Relaxed structures: I4/mmm MoSi2(101) on P63/mmc MnSb(10-11)

6 cells of MoSi2(101) on 3 of MnSb(10-11), with [1-5-1] along [1-10-1]; the film is strained by +3.4% and +0.1% in the plane and −0.7% along its normal. The learned potential PET-MAD placed the film on the substrate, for up to three pairs of terminations. DFT then relaxed up to 6 Å on each side of the interface, with the rest of the substrate held and the rest of the film rigid, and the same atoms of each slab alone.

The interface (24 Mn, 24 Mo, 24 Sb and 48 Si atoms), relaxed in r2SCAN+rVV10:
120
Lattice="-6.187 -6.7804 0 6.187 -6.7804 0 0 0 35.84" pbc="T T F"
Sb -4.125 -5.048 6.797
Sb 0 -5.048 6.797
Sb 4.125 -5.048 6.797
Mn 0 -9.977 7.05
Mn -2.062 -3.196 7.05
Mn 2.062 -3.196 7.05
Sb -2.062 -8.125 7.303
Sb 2.062 -8.125 7.303
Sb 0 -1.344 7.303
Mn 0 -12.426 8.568
Mn -2.062 -5.646 8.568
Mn 2.062 -5.646 8.568
Sb 0 -9.947 9.833
Sb -2.062 -3.166 9.833
Sb 2.062 -3.166 9.833
Mn -2.062 -8.095 10.086
Mn 2.062 -8.095 10.086
Mn 0 -1.314 10.086
Sb -4.125 -6.243 10.339
Sb 0 -6.243 10.339
Sb 4.125 -6.243 10.339
Mn -2.062 -10.544 11.604
Mn 2.062 -10.544 11.604
Mn 0 -3.764 11.604
Sb -2.022 -8.062 12.879
Sb 2.062 -8.062 12.865
Sb -0.021 -1.286 12.862
Mn -4.132 -6.245 13.057
Mn 4.125 -6.207 13.085
Mn 0.013 -6.212 13.192
Sb 0.009 -11.138 13.376
Sb -2.072 -4.399 13.391
Sb 2.059 -4.393 13.467
Mn -4.086 -8.687 14.619
Mn 0.084 -8.652 14.711
Mn 4.04 -8.695 14.654
Sb -4.129 -6.129 15.724
Sb 4.073 -6.187 15.813
Mn -0.025 -11.113 16.145
Sb 0.033 -6.211 16.077
Mn -2.007 -4.359 16.211
Sb -0.041 -2.44 16.274
Sb -1.983 -9.239 16.479
Mn 2.052 -4.256 16.6
Sb 2.14 -9.334 16.723
Mn -6.106 -6.837 17.436
Mn -2.273 -6.729 17.56
Mn 2.169 -6.73 17.968
Si 0.576 -11.487 18.479
Si 4.295 -5.471 18.533
Si -3.035 -4.412 18.618
Si -3.345 -8.812 18.785
Si -0.156 -7.694 18.822
Si -0.099 -3.22 18.806
Mo -1.109 -9.941 19.589
Mo 1.97 -8.893 19.618
Mo -4.149 -6.519 19.638
Mo 2.08 -4.279 19.6
Mo 5.145 -7.676 19.706
Mo -1.03 -5.429 19.681
Si 1.22 -6.525 20.534
Si -1.972 -3.116 20.52
Si -1.962 -7.65 20.595
Si 1.11 -1.988 20.586
Si 1.153 -11.067 20.726
Si 4.265 -5.488 20.824
Si -2.831 -9.933 21.533
Si 0.258 -8.794 21.525
Si 3.317 -7.715 21.492
Si -5.906 -6.553 21.543
Si -2.796 -5.393 21.536
Si 0.289 -4.283 21.546
Mo 2.471 -9.916 22.55
Mo -3.712 -7.651 22.539
Mo -0.613 -6.531 22.545
Mo 2.466 -5.395 22.546
Mo -0.624 -11.036 22.557
Mo -0.618 -2.01 22.56
Si -1.52 -8.762 23.528
Si 1.574 -7.64 23.522
Si 4.67 -6.529 23.542
Si -4.606 -5.386 23.54
Si -1.517 -4.246 23.52
Si 1.573 -3.115 23.526
Si 0.71 -9.918 24.494
Si 3.803 -8.787 24.494
Si -2.384 -6.527 24.494
Si 0.71 -5.397 24.494
Si 3.803 -4.267 24.494
Si 0.71 -0.877 24.494
Mo -0.183 -12.165 25.458
Mo -3.276 -8.775 25.458
Mo -0.182 -7.645 25.458
Mo 2.911 -6.515 25.458
Mo -3.276 -4.255 25.458
Mo -0.182 -3.125 25.458
Si -1.077 -9.884 26.48
Si 2.016 -8.755 26.48
Si 5.11 -7.624 26.48
Si -4.171 -6.494 26.48
Si -1.077 -5.364 26.48
Si 2.016 -4.234 26.48
Si 1.142 -11.029 27.433
Si -1.951 -7.639 27.433
Si 1.142 -6.509 27.433
Si 4.236 -5.379 27.433
Si -1.951 -3.119 27.433
Si 1.142 -1.989 27.433
Mo 0.232 -13.234 28.336
Mo -2.861 -9.844 28.336
Mo 0.232 -8.714 28.336
Mo 3.326 -7.584 28.336
Mo -2.861 -5.324 28.336
Mo 0.232 -4.194 28.336
Si -0.679 -10.936 29.161
Si 2.414 -9.806 29.161
Si -3.773 -7.546 29.161
Si -0.679 -6.415 29.161
Si 2.414 -5.285 29.161
Si -0.679 -1.895 29.161

The strained slab of I4/mmm MoSi2(101) alone (24 Mo and 48 Si atoms), relaxed in r2SCAN+rVV10:
72
Lattice="-6.187 -6.7804 0 6.187 -6.7804 0 0 0 24" pbc="T T F"
Si -0.192 -12.238 6.816
Si -3.285 -8.848 6.816
Si -0.191 -7.718 6.816
Si 2.902 -6.588 6.816
Si -3.285 -4.328 6.816
Si -0.191 -3.198 6.816
Mo -1.097 -9.923 7.676
Mo 1.996 -8.793 7.676
Mo 5.09 -7.663 7.676
Mo -4.191 -6.532 7.676
Mo -1.097 -5.402 7.676
Mo 1.996 -4.272 7.676
Si 1.09 -11.002 8.58
Si -2.004 -7.612 8.58
Si 1.09 -6.482 8.58
Si 4.183 -5.352 8.58
Si -2.004 -3.092 8.58
Si 1.09 -1.962 8.58
Si 0.219 -13.277 9.527
Si -2.874 -9.887 9.527
Si 0.219 -8.757 9.526
Si 3.313 -7.626 9.527
Si -2.874 -5.366 9.527
Si 0.219 -4.236 9.527
Mo -0.674 -11.004 10.549
Mo 2.419 -9.874 10.549
Mo -3.768 -7.614 10.549
Mo -0.674 -6.484 10.549
Mo 2.419 -5.354 10.549
Mo -0.674 -1.964 10.549
Si -1.574 -8.727 11.509
Si 1.52 -7.597 11.509
Si 4.613 -6.467 11.509
Si -4.667 -5.337 11.509
Si -1.574 -4.206 11.509
Si 1.52 -3.076 11.509
Si 0.654 -9.871 12.478
Si 3.748 -8.741 12.478
Si -2.439 -6.481 12.478
Si 0.654 -5.351 12.478
Si 3.748 -4.221 12.478
Si 0.654 -0.831 12.478
Mo -0.238 -12.119 13.441
Mo -3.331 -8.729 13.441
Mo -0.238 -7.599 13.441
Mo 2.856 -6.469 13.441
Mo -3.331 -4.208 13.441
Mo -0.238 -3.078 13.441
Si -1.133 -9.838 14.464
Si 1.961 -8.708 14.464
Si 5.054 -7.578 14.464
Si -4.226 -6.448 14.464
Si -1.133 -5.318 14.464
Si 1.961 -4.188 14.464
Si 1.087 -10.983 15.417
Si -2.007 -7.593 15.417
Si 1.087 -6.463 15.417
Si 4.18 -5.333 15.417
Si -2.007 -3.073 15.417
Si 1.087 -1.943 15.417
Mo 0.177 -13.188 16.32
Mo -2.917 -9.798 16.32
Mo 0.177 -8.668 16.32
Mo 3.27 -7.538 16.32
Mo -2.917 -5.277 16.32
Mo 0.177 -4.147 16.32
Si -0.734 -10.89 17.145
Si 2.359 -9.759 17.145
Si -3.828 -7.499 17.145
Si -0.735 -6.369 17.145
Si 2.359 -5.239 17.145
Si -0.734 -1.849 17.145
